Relaxed structures: Pm-3m RbGeI3(100) on Fm-3m SrS(100)

2 cells of RbGeI3(100) on 4 of SrS(100), with [001] along [001]; the film is strained by +3.4% and +3.4% in the plane and −0.9% along its normal. The learned potential PET-MAD placed the film on the substrate, for up to three pairs of terminations. DFT then relaxed up to 6 Å on each side of the interface, with the rest of the substrate held and the rest of the film rigid, and the same atoms of each slab alone.

The interface (8 Ge, 24 I, 8 Rb, 24 S and 24 Sr atoms), relaxed in r2SCAN+rVV10:
88
Lattice="4.2603 4.2603 0 -8.5205 8.5205 0 0 0 56" pbc="T T F"
S 0.004 0.003 7.601
Sr -2.126 2.133 7.646
Sr 2.134 2.133 7.646
S -4.257 4.264 7.601
S 0.004 4.264 7.601
Sr -6.387 6.393 7.646
Sr -2.126 6.393 7.646
S -4.257 8.524 7.601
Sr 0.005 0.004 10.588
S -2.127 2.134 10.604
S 2.133 2.134 10.604
Sr -4.255 4.264 10.588
Sr 0.005 4.264 10.588
S -6.387 6.395 10.604
S -2.127 6.395 10.604
Sr -4.255 8.524 10.588
S 0 0 13.61
Sr -2.13 2.13 13.61
Sr 2.13 2.13 13.61
S -4.26 4.26 13.61
S 0 4.26 13.61
Sr -6.39 6.39 13.61
Sr -2.13 6.39 13.61
S -4.26 8.521 13.61
Sr 0 0 16.623
S -2.13 2.13 16.623
S 2.13 2.13 16.623
Sr -4.26 4.26 16.623
Sr 0 4.26 16.623
S -6.39 6.39 16.623
S -2.13 6.39 16.623
Sr -4.26 8.521 16.623
S -4.251 4.251 19.634
S -0.002 4.258 19.636
S 4.236 4.278 19.642
Sr -2.138 6.397 19.64
Sr 2.115 6.401 19.61
S -4.267 8.523 19.62
Sr -6.392 10.645 19.64
Sr -2.13 10.646 19.635
Sr -0.017 4.284 22.615
S -2.135 6.4 22.567
Sr -4.26 8.511 22.604
S -6.395 10.639 22.586
S -2.155 10.666 22.606
Sr -4.218 12.726 22.605
Sr -0.067 8.585 22.672
S 2.111 6.398 22.752
Ge -1.994 2.098 25.275
I 0.532 4.225 25.832
I -3.768 4.042 25.947
I -5.857 6.396 28.338
I -1.229 1.791 28.376
Rb -1.527 6.185 28.754
Rb -5.765 10.522 28.944
Ge -1.473 1.977 31.274
I -3.603 4.107 31.274
I 0.657 4.107 31.274
Ge -5.734 6.238 31.274
I -7.864 8.368 31.274
I -3.603 8.368 31.274
I -1.473 1.977 34.16
I -5.734 6.238 34.16
Rb -1.473 6.238 34.16
Rb -5.734 10.498 34.16
Ge -1.473 1.977 37.045
I -3.603 4.107 37.045
I 0.657 4.107 37.045
Ge -5.734 6.238 37.045
I -7.864 8.368 37.045
I -3.603 8.368 37.045
I -1.473 1.977 39.931
I -5.734 6.238 39.931
Rb -1.473 6.238 39.931
Rb -5.734 10.498 39.931
Ge -1.473 1.977 42.817
I -3.603 4.107 42.817
I 0.657 4.107 42.817
Ge -5.734 6.238 42.817
I -7.864 8.368 42.817
I -3.603 8.368 42.817
Rb -1.351 6.154 45.29
Rb -5.803 10.411 45.379
I -1.674 2.227 45.706
I -5.172 5.731 45.83
I -7.919 8.23 47.58
Ge -6.174 6.348 48.344
I -3.593 8.475 48.391

The strained slab of Pm-3m RbGeI3(100) alone (8 Ge, 24 I and 8 Rb atoms), relaxed in r2SCAN+rVV10:
40
Lattice="4.2603 4.2603 0 -8.5205 8.5205 0 0 0 35.84" pbc="T T F"
Ge -1.635 2.409 6.636
I 0.477 4.111 6.569
I -3.519 4.149 7.361
I -1.039 1.441 9.16
I -5.975 6.419 9.309
Rb -1.449 6.301 9.575
Rb -5.699 10.39 9.68
Ge -1.508 1.982 12.165
I -3.638 4.112 12.165
I 0.623 4.112 12.165
Ge -5.768 6.243 12.165
I -7.898 8.373 12.165
I -3.638 8.373 12.165
I -1.508 1.982 15.051
I -5.768 6.243 15.051
Rb -1.508 6.243 15.051
Rb -5.768 10.503 15.051
Ge -1.508 1.982 17.936
I -3.638 4.112 17.936
I 0.623 4.112 17.936
Ge -5.768 6.243 17.936
I -7.898 8.373 17.936
I -3.638 8.373 17.936
I -1.508 1.982 20.822
I -5.768 6.243 20.822
Rb -1.508 6.243 20.822
Rb -5.768 10.503 20.822
Ge -1.508 1.982 23.708
I -3.638 4.112 23.708
I 0.623 4.112 23.708
Ge -5.768 6.243 23.708
I -7.898 8.373 23.708
I -3.638 8.373 23.708
Rb -1.385 6.159 26.181
Rb -5.837 10.416 26.27
I -1.708 2.232 26.597
I -5.206 5.736 26.721
I -7.953 8.235 28.471
Ge -6.208 6.353 29.235
I -3.627 8.48 29.282
